Relaxed structures: amorphous In61Si21Ga11W7 oxide

A learned potential made each cell by melting and quenching, and DFT then relaxed it at 0 K.

A cell of the glass, with its volume free (Ga4In22O62Si7W3), relaxed in r2SCAN+rVV10:
98
Lattice="10.6873 0 0 0 10.6873 0 0 0 10.6873" pbc="T T T"
O 9.354 7.09 0.079
Si 7.914 6.356 0.31
O 0.353 4.102 0.508
O 6.243 2.669 0.652
O 1.337 7.383 0.722
O 2.878 1.881 0.758
O 10.603 9.814 0.891
O 8.025 9.926 0.881
In 1.78 0.147 1.21
O 3.489 4.479 1.462
Ga 9.285 0.567 1.552
In 5.289 5.445 1.773
O 7.469 5.99 1.805
O 0.111 1.696 1.892
Si 0.007 3.362 1.971
O 3.692 10.249 2.021
Si 6.436 2.432 2.252
W 0.762 7.94 2.328
O 9.287 3.9 2.461
O 7.777 1.595 2.558
In 3.191 2.808 2.675
O 9.751 7.508 2.721
In 7.9 8.803 2.741
O 5.098 1.669 2.834
O 1.235 3.716 2.996
O 6.308 3.888 3.016
O 1.294 9.547 2.968
O 4.972 6.742 3.368
O 1.726 6.871 3.351
O 6.151 9.884 3.441
O 9.254 10.336 3.398
In 8.665 5.425 3.645
W 4.434 10.465 3.633
O 2.494 1.107 3.77
O 7.507 7.207 4.075
O 3.638 9.023 4.364
O 3.59 3.828 4.512
In 1.76 5.093 4.482
In 0.502 0.102 4.607
In 8.151 1.003 4.607
Si 5.957 6.941 4.614
O 10.401 5.499 4.93
In 5.771 3.655 5.076
O 10.012 1.76 5.172
O 4.492 0.672 5.332
O 8.092 4.298 5.44
O 0.436 8.807 5.507
O 5.922 5.649 5.605
O 6.79 1.97 5.736
In 2.855 2.106 5.698
O 5.827 8.159 5.719
In 2.459 8.573 5.91
O 7.733 10.088 6.108
O 1.937 6.491 6.219
O 1.757 0.458 6.313
In 9.949 3.558 6.271
O 1.511 3.732 6.416
In 10.441 7.064 6.464
O 8.358 7.472 6.68
O 4.542 2.917 6.865
W 7.055 8.746 7.047
In 7.538 5.491 7.136
In 5.602 0.994 7.151
Ga 2.291 5.119 7.413
O 9.701 5.297 7.61
O 4.064 5.328 7.739
O 2.805 8.89 7.859
O 5.599 9.591 7.852
Si 4.793 3.959 8.136
O 9.317 2.658 8.215
O 6.426 3.999 8.177
O 6.331 6.969 8.156
In 1.785 0.238 8.357
O 3.87 0.713 8.506
O 0.193 7.635 8.602
O 10.351 0.085 8.708
O 7.953 9.244 8.767
O 6.643 1.227 9.058
Si 10.157 1.651 9.199
O 1.725 5.414 9.178
Ga 4.157 9.578 9.17
O 1.044 2.118 9.312
O 4.065 3.278 9.401
In 2.132 7.638 9.472
In 10.31 5.538 9.622
Si 5.617 6.871 9.627
In 7.625 3.011 9.682
O 4.247 7.735 9.74
In 9.787 8.995 9.82
Ga 7.003 10.261 10.025
O 8.226 5.009 10.07
O 2.354 9.795 10.116
O 5.424 5.453 10.348
In 4.679 1.504 10.385
O 9.137 1.633 10.514
In 2.321 3.757 10.491
O 6.812 7.524 10.579
O 5.273 10.183 10.592

A cell of the glass, with its volume free (Ga4In22O61Si8W2), relaxed in r2SCAN+rVV10:
97
Lattice="10.6731 0 0 0 10.6731 0 0 0 10.6731" pbc="T T T"
O 7.444 1.59 0.101
O 3.461 4.725 0.259
In 1.846 8.358 0.293
In 7.835 5.398 0.406
O 6.269 6.876 0.405
In 9.205 8.962 0.39
O 4.9 2.253 0.641
In 0.613 0.734 0.866
O 9.773 4.444 1.007
W 4.956 7.912 1.026
O 9.2 6.986 1.096
In 2.925 3.039 1.25
O 2.597 0.99 1.332
O 1.265 6.589 1.297
O 6.911 4.015 1.567
O 3.376 8.978 1.621
O 0.286 9.304 1.69
O 9.703 1.115 2.116
In 7.926 2.194 2.13
O 4.399 6.593 2.265
O 5.895 8.754 2.42
O 1.202 3.695 2.473
O 8.373 9.504 2.463
Si 10.315 4.201 2.554
In 2.437 5.78 2.838
In 10.546 7.42 2.79
In 5.598 4.881 2.863
O 3.727 4.061 2.967
O 6.523 0.548 3.162
Si 6.972 9.599 3.261
O 9.105 3.419 3.374
In 2.779 9.759 3.428
Ga 9.923 10.346 3.364
O 10.453 5.502 3.567
O 1.946 7.707 3.715
O 3.925 1.418 3.756
O 1.053 0.023 3.91
O 6.251 2.923 3.864
Si 5.494 1.492 4.114
O 6.899 5.815 4.171
O 9.888 8.529 4.418
In 2.864 3.128 4.655
O 6.964 9.2 4.827
O 9.288 0.614 4.88
O 2.267 5.212 4.94
In 7.787 4.053 5.008
O 3.792 9.116 5.212
O 0.977 2.788 5.308
O 5.654 0.971 5.645
In 0.366 4.803 5.725
In 2.563 7.234 5.706
In 6.536 7.246 5.665
In 0.552 0.821 5.764
O 4.484 6.368 5.966
Si 10.07 8.108 5.99
In 7.687 0.559 6.099
O 0.515 6.944 6.214
O 2.762 0.673 6.271
O 9.144 4.838 6.346
O 4.248 3.643 6.354
O 7.638 2.588 6.501
O 8.643 7.567 6.568
Si 3.384 9.872 6.613
O 10.485 9.464 6.809
O 6.467 5.08 6.92
Si 4.84 5.097 6.959
In 4.445 1.775 7.287
O 2.343 8.811 7.302
O 6.315 7.737 7.68
O 4.53 10.234 7.705
O 0.987 3.946 7.755
O 0.576 0.89 7.9
In 8.121 3.986 7.981
O 7.752 0.145 8.092
Ga 8.039 7.296 8.309
O 4.187 5.337 8.424
Ga 0.839 9.501 8.407
W 1.004 2.492 8.719
In 6.214 9.537 8.731
O 2.831 2.068 8.777
O 9.58 2.652 8.862
O 5.517 1.494 9.04
O 8.759 5.771 9.166
O 1.736 5.917 9.231
Ga 8.674 1.122 9.355
O 6.719 3.846 9.612
O 0.16 8.151 9.612
O 7.861 8.56 9.616
Si 3.253 5.722 9.703
O 2.004 10.125 9.823
O 9.907 0.035 10.116
Si 6.111 2.471 10.239
In 3.81 0.504 10.304
In 0.007 5.978 10.306
O 3.697 7.243 10.313
O 0.995 2.686 10.53
O 5.165 9.513 10.545

A cell of the glass, with its volume free (Ga4In22O64Si8W3), relaxed in r2SCAN+rVV10:
101
Lattice="10.9267 0 0 0 10.9267 0 0 0 10.9267" pbc="T T T"
O 5.038 2.296 0.1
O 6.127 4.5 0.226
O 8.47 0.122 0.335
O 0.598 6.088 0.44
O 2.012 8.678 0.378
In 4.042 0.566 0.509
O 2.24 2.708 0.465
O 8.983 3.112 0.78
In 2.461 4.826 0.869
Ga 7.099 9.875 0.87
O 0.3 1.222 1.123
Ga 9.427 1.356 1.247
Si 5.379 3.434 1.278
O 10.665 8.869 1.312
O 7.526 8.263 1.589
O 5.584 10.556 1.627
In 5.553 7.135 1.778
O 3.344 6.562 1.907
In 1.366 10.154 1.893
In 7.981 4.574 1.977
O 6.585 2.823 2.148
O 4.09 3.916 2.121
O 3.02 0.556 2.325
O 9.482 5.943 2.443
O 1.204 4.243 2.474
In 1.688 2.214 2.63
In 9.271 7.992 2.715
O 6.434 5.646 2.907
O 8.878 0.974 2.98
O 0.968 7.084 3.146
Si 2.558 7.327 3.124
O 2.776 8.94 3.074
Ga 0.117 5.448 3.287
O 0.562 0.485 3.536
O 5.537 8.429 3.53
In 4.433 10.333 3.493
Si 9.97 0.257 3.999
In 7.247 2.052 4.015
O 8.345 3.785 3.984
O 9.728 9.554 4.127
O 5.659 0.884 4.354
O 2.593 2.752 4.428
O 3.327 6.607 4.437
O 8.007 7.429 4.414
In 3.601 4.522 4.474
Si 6.648 8.281 4.691
In 7.381 5.39 4.912
O 10.922 5.211 5.061
O 9.45 0.791 5.433
O 7.022 9.689 5.4
O 5.531 4.314 5.456
O 4.029 9.896 5.58
O 5.945 7.281 5.854
O 1.733 8.395 5.924
In 3.829 7.872 6.055
O 1.53 0.535 6.16
In 8.994 9.675 6.208
In 5.526 0.246 6.351
O 7.008 2.334 6.38
Si 10.305 4.731 6.435
In 2.199 2.507 6.482
O 2.72 4.537 6.538
O 4.407 2.102 6.621
O 8.686 5.081 6.618
O 10.634 3.146 6.727
Si 5.602 3.202 6.674
W 1.503 9.855 6.934
In 9.019 1.95 7.196
O 8.461 8.063 7.372
Ga 6.652 7.796 7.547
O 10.752 9.62 7.54
O 10.911 5.615 7.712
O 8.39 0.067 7.763
O 5.633 9.32 7.764
O 3.851 7.011 7.973
In 2.076 5.666 8.135
O 5.672 3.876 8.167
O 2.661 9.777 8.254
In 9.004 6.378 8.513
O 5.944 0.791 8.618
O 2.074 2.161 8.574
O 6.857 6.402 8.644
Si 5.877 10.182 9.126
O 8.496 2.799 9.152
O 1.422 7.48 9.21
In 9.226 10.142 9.436
O 10.707 0.736 9.465
In 5.157 5.623 9.481
In 6.479 2.575 9.561
In 3.428 8.319 9.71
O 3.145 5.114 9.857
O 9.805 8.098 9.873
O 7.121 9.506 9.901
O 0.065 3.348 10.012
W 1.215 1.731 10.082
O 4.582 10.034 10.063
Si 9.443 3.683 10.213
O 9.013 5.214 10.203
O 2.159 0.239 10.607
O 4.983 7.324 10.729
W 0.465 7.728 10.784

A cell of the glass, with its volume free (Ga4In22O61Si8W2), relaxed in r2SCAN+rVV10:
97
Lattice="10.8693 0 0 0 10.8693 0 0 0 10.8693" pbc="T T T"
O 4.505 8.489 0.178
O 10.719 9.2 0.25
In 3.46 4.145 0.273
O 9.397 2.544 0.352
O 9.084 7.046 0.438
In 9.647 0.332 0.469
In 3.882 0.678 0.529
O 1.565 3.312 0.528
O 0.783 6.785 0.928
In 6.685 10.068 0.864
Si 10.41 7.847 1.04
O 2.251 10.379 1.007
O 6.87 3.075 1.149
W 5.026 7.123 1.169
O 3.476 5.959 1.39
In 0.296 4.625 1.487
O 6.652 7.99 1.618
O 8.143 0.136 2.147
O 6.227 5.471 2.149
O 4.384 3.547 2.187
O 5.262 10.858 2.241
O 0.061 0.311 2.339
Si 5.981 3.837 2.29
In 8.078 6.558 2.341
Si 1.678 0.099 2.419
O 9.856 8.196 2.536
O 2.586 1.435 2.64
O 9.638 5.197 2.657
O 4.204 7.763 2.753
O 1.7 4.606 3.188
Ga 2.775 6.197 3.171
In 9.549 10.029 3.508
O 2.178 9.916 3.584
In 6.659 0.957 3.698
O 6.431 3.129 3.693
O 1.335 7.23 3.672
In 4.222 9.608 3.659
In 2.933 3.057 3.83
In 10.433 6.314 4.302
O 8.445 7.024 4.343
O 3.898 5.932 4.628
O 8.073 10.621 4.841
O 5.127 0.023 4.92
Ga 1.463 8.608 4.901
O 0.056 9.821 5.03
O 9.875 4.599 5.441
O 0.872 2.287 5.456
O 5.664 7.886 5.539
O 3.93 3.266 5.613
O 3.232 8.414 5.58
Si 4.235 7.084 5.708
O 7.114 1.83 5.784
In 5.98 3.501 5.857
In 7.472 7.017 6.107
O 0.308 7.429 6.076
Si 8.046 0.602 6.28
W 0.193 3.682 6.386
In 0.412 0.273 6.561
O 6.981 5.115 6.638
O 1.503 4.861 6.651
O 2.425 0.181 6.845
O 9.473 1.09 6.768
In 5.161 10.145 6.802
O 8.822 8.391 6.994
O 4.182 6.32 7.175
Si 10.398 8.075 7.357
O 7.178 10.63 7.372
In 3.359 4.241 7.482
O 4.625 1.122 7.764
O 0.196 9.448 7.907
O 10.317 3.328 7.959
Si 2.996 1.079 8.061
O 5.305 3.578 8.097
O 2.22 2.525 8.2
O 5.51 8.732 8.253
O 10.4 6.963 8.58
In 6.459 5.138 8.73
In 7.583 9.014 8.694
O 7.658 6.839 8.768
In 4.132 7.426 9.021
Ga 5.624 1.789 9.249
O 2.237 8.054 9.291
O 2.886 0.257 9.446
O 2.951 5.239 9.366
O 7.376 2.198 9.527
Ga 9.123 6.038 9.731
In 1.225 6.327 9.71
O 0.107 0.748 9.806
In 0.377 2.769 9.764
In 1.309 9.855 9.797
O 7.925 4.621 10.188
O 10.628 4.882 10.178
O 5.581 0.169 10.294
O 4.352 2.478 10.45
O 5.315 6.114 10.401
O 8.23 9.888 10.394
Si 7.927 3.074 10.756

A cell of the glass, with its volume free (Ga4In22O62Si7W3), relaxed in r2SCAN+rVV10:
98
Lattice="10.7519 0 0 0 10.7519 0 0 0 10.7519" pbc="T T T"
O 0.967 2.246 0.124
Si 4.698 2.915 0.115
O 5.739 1.607 0.173
Si 7.096 6.906 0.257
O 8.411 0.228 0.42
O 10.283 4.493 0.376
O 8.049 8.23 0.397
O 7.976 5.62 0.603
Ga 1.191 3.909 0.932
O 3.399 10.436 0.963
In 1.434 0.565 1.232
Si 8.989 4.612 1.287
O 5.876 6.88 1.326
O 0.002 9.764 1.308
O 8.144 3.161 1.419
O 0.446 7.092 1.404
In 4.245 8.41 1.52
O 4.399 3.155 1.718
In 7.781 9.7 2.001
O 5.723 9.774 2.106
In 4.452 0.901 2.331
In 4.865 5.13 2.338
O 10.409 1.652 2.375
O 3.483 6.624 2.368
O 1.545 4.35 2.646
W 0.435 8.423 2.597
O 2.16 8.87 2.719
O 9.318 5.087 2.832
O 2.457 1.294 2.87
Ga 7.378 2.809 3.092
O 9.205 8.32 3.134
O 6.335 1.29 3.351
O 6.519 4.361 3.505
O 8.619 0.012 3.721
W 9.972 1.29 4.019
In 0.174 4.279 4.138
In 8.577 6.507 4.16
In 2.709 6.74 4.249
O 0.594 7.394 4.207
O 0.392 10.353 4.176
O 8.746 2.665 4.317
O 4.375 0.016 4.369
Si 5.97 0.18 4.577
O 4.103 5.046 4.595
O 6.513 6.823 4.669
In 2.296 0.608 4.805
O 6.551 9.399 4.753
O 0.589 2.268 4.904
O 4.131 7.993 5.081
Si 5.697 8.1 5.336
In 9.622 9.387 5.349
In 5.979 4.889 5.455
O 1.561 5.399 5.518
O 9.611 5.028 5.614
O 3.509 2.09 5.661
O 8.927 7.586 5.901
O 6.426 0.916 5.954
In 2.967 3.973 5.974
O 9.46 0.574 6.14
Ga 4.986 1.85 6.719
In 0.175 6.575 6.689
O 0.467 8.704 6.717
O 1.733 0.305 6.844
O 5.219 3.639 7.047
O 5.969 8.184 6.984
O 7.083 5.365 7.142
In 8.992 4.253 7.631
Si 9.525 1.081 7.677
O 10.25 2.562 7.845
In 7.902 7.23 7.768
O 2.969 8.729 7.873
In 6.639 10.241 7.916
O 4.898 0.632 8.009
O 2.289 3.729 7.967
W 1.47 9.643 8.004
O 8.379 9.157 8.238
O 9.626 6.114 8.278
O 1.637 6.272 8.333
O 8.047 1.093 8.372
O 4.157 5.635 8.376
O 10.501 0.157 8.605
Ga 6.01 4.653 8.655
Si 2.654 5.089 8.809
In 4.635 7.694 8.822
In 1.483 2.029 8.898
O 7.606 3.652 9.069
O 2.113 0.081 9.409
O 6.558 6.666 9.447
O 0.506 8.649 9.425
O 5.589 9.379 9.584
In 4.213 0.172 9.881
O 3.51 2.294 9.977
In 9.431 9.561 10.034
In 7.739 2 10.343
O 5.339 4.286 10.359
O 2.272 4.938 10.412
In 1.459 7.044 10.355
O 3.364 7.784 10.484

A cell of the glass, with its volume free (Ga4In22O61Si8W2), relaxed in r2SCAN+rVV10:
97
Lattice="10.7494 0 0 0 10.7494 0 0 0 10.7494" pbc="T T T"
Si 4.834 5.563 0.061
In 6.226 9.652 0.21
O 6.818 2.429 0.688
In 8.166 6.017 0.835
O 4.263 9.24 0.786
In 8.567 1.244 0.945
O 9.978 7.13 0.933
O 7.64 8.208 0.859
O 3.55 5.84 1.026
O 6.083 5.939 0.996
In 3.133 3.659 1.337
W 0.679 6.046 1.41
O 9.732 10.086 1.468
O 1.746 10.709 1.454
O 10.081 4.684 1.64
O 1.552 7.718 1.816
O 3.915 1.241 1.897
In 3.639 7.724 1.907
O 6.885 0.029 1.961
In 5.891 1.867 2.526
O 1.794 2.423 2.511
O 1.634 4.853 2.495
Si 2.444 0.94 2.572
O 9.786 1.867 2.615
Ga 0.173 3.354 2.725
In 8.151 9.256 2.748
In 0.661 9.437 2.738
O 4.663 3.751 2.853
O 7.862 5.401 2.857
In 5.898 5.564 3.319
O 7.539 2.689 3.494
O 4.225 6.778 3.588
O 10.543 6.429 3.718
O 6.971 7.833 3.789
O 2.208 0.092 3.912
O 9.88 9.018 3.958
Ga 9.144 5.286 4.119
O 8.202 0.221 4.435
W 8.86 1.878 4.492
O 10.196 3.711 4.461
O 1.681 8.124 4.563
O 5.077 1.635 4.694
O 5.725 9.898 4.761
In 4.017 3.434 4.86
Si 0.538 7.045 5.046
O 10.563 1.139 5.243
Si 6.494 8.511 5.165
O 5.483 4.75 5.341
O 2.199 2.864 5.44
In 3.381 7.223 5.396
Si 5.214 0.37 5.683
O 8.544 5.442 5.844
O 1.44 5.835 5.754
In 1.843 0.802 5.892
In 9.839 9.786 5.859
O 8.146 2.592 5.976
O 5.418 7.639 5.978
O 10.309 7.627 6.209
O 7.748 8.758 6.201
In 0.694 3.972 6.402
O 3.765 10.712 6.388
In 7.014 4.253 6.673
O 1.023 9.889 6.974
O 6.046 0.477 7.098
In 8.599 6.937 7.28
O 9.138 0.266 7.357
O 3.454 7.207 7.395
O 6.743 6.042 7.832
O 1.574 1.817 7.875
O 9.993 3.554 7.89
Ga 5.298 7.197 7.909
O 4.188 2.55 8.14
In 7.54 9.983 8.066
Ga 4.519 10.387 8.149
O 2.116 4.294 8.199
O 7.412 3.271 8.548
Si 1.301 9.428 8.521
In 10.388 1.314 8.552
O 5.679 8.935 8.606
Si 2.672 2.808 8.667
O 8.713 8.307 8.733
In 2.344 6.276 8.838
O 2.822 9.977 8.917
O 1.086 7.896 8.951
Si 8.919 3.694 9.155
O 4.495 6.432 9.502
O 0.294 10.277 9.527
In 5.79 2.467 9.617
O 5.051 0.486 9.798
O 8.825 5.155 9.796
O 9.472 2.431 10.094
O 7.928 10.623 10.059
O 2.519 2.38 10.279
In 9.488 8.962 10.485
O 4.653 3.975 10.552
O 1.27 5.588 10.563
In 3.168 0.236 10.732
